Relaxed crystal structures

Ti2NCl2 (P-3m1), relaxed in r2SCAN+rVV10:
{"group": "P-3m1", "cell": {"a": 3.214, "c": 8.458}, "sites": [["Ti", "2d", "1/3", "2/3", 0.1197], ["N", "1a", 0, 0, 0], ["Cl", "2d", "1/3", "2/3", 0.683]]}

Hf2BF2 (P-3m1), relaxed in r2SCAN+rVV10:
{"group": "P-3m1", "cell": {"a": 3.366, "c": 6.623}, "sites": [["Hf", "2d", "1/3", "2/3", 0.1906], ["B", "1a", 0, 0, 0], ["F", "2d", "1/3", "2/3", 0.6227]]}

Hf2BF2 (R-3m), no spin, relaxed in r2SCAN+rVV10:
{"group": "R-3m", "cell": {"a": 3.32, "c": 21.635}, "sites": [["Hf", "6c", 0, 0, 0.3921], ["B", "3a", 0, 0, 0], ["F", "6c", 0, 0, 0.2156]]}

Hf2NSe2 (P-3m1), relaxed in r2SCAN+rVV10:
{"group": "P-3m1", "cell": {"a": 3.447, "c": 9.079}, "sites": [["Hf", "2d", "1/3", "2/3", 0.1369], ["N", "1a", 0, 0, 0], ["Se", "2d", "1/3", "2/3", 0.676]]}

Nb2O2N (P-3m1), relaxed in r2SCAN+rVV10:
{"group": "P-3m1", "cell": {"a": 3.131, "c": 6.734}, "sites": [["Nb", "2d", "1/3", "2/3", 0.1778], ["N", "1a", 0, 0, 0], ["O", "2d", "1/3", "2/3", 0.6674]]}

Ta2O2N (P-3m1), relaxed in r2SCAN+rVV10:
{"group": "P-3m1", "cell": {"a": 3.126, "c": 6.736}, "sites": [["Ta", "2d", "1/3", "2/3", 0.1753], ["N", "1a", 0, 0, 0], ["O", "2d", "1/3", "2/3", 0.6682]]}

Ta2BSe2 (P-3m1), relaxed in HSE06+D3:
{"group": "P-3m1", "cell": {"a": 3.319, "c": 8.771}, "sites": [["Ta", "2d", "1/3", "2/3", 0.1399], ["B", "1a", 0, 0, 0], ["Se", "2d", "1/3", "2/3", 0.6639]]}

Ta2BSe2 (P63/mmc), relaxed in r2SCAN+rVV10:
{"group": "P6_3/mmc", "cell": {"a": 3.382, "c": 18.71}, "sites": [["Ta", "4f", "1/3", "2/3", 0.1768], ["B", "2b", 0, 0, 0.25], ["Se", "4f", "1/3", "2/3", 0.586]]}
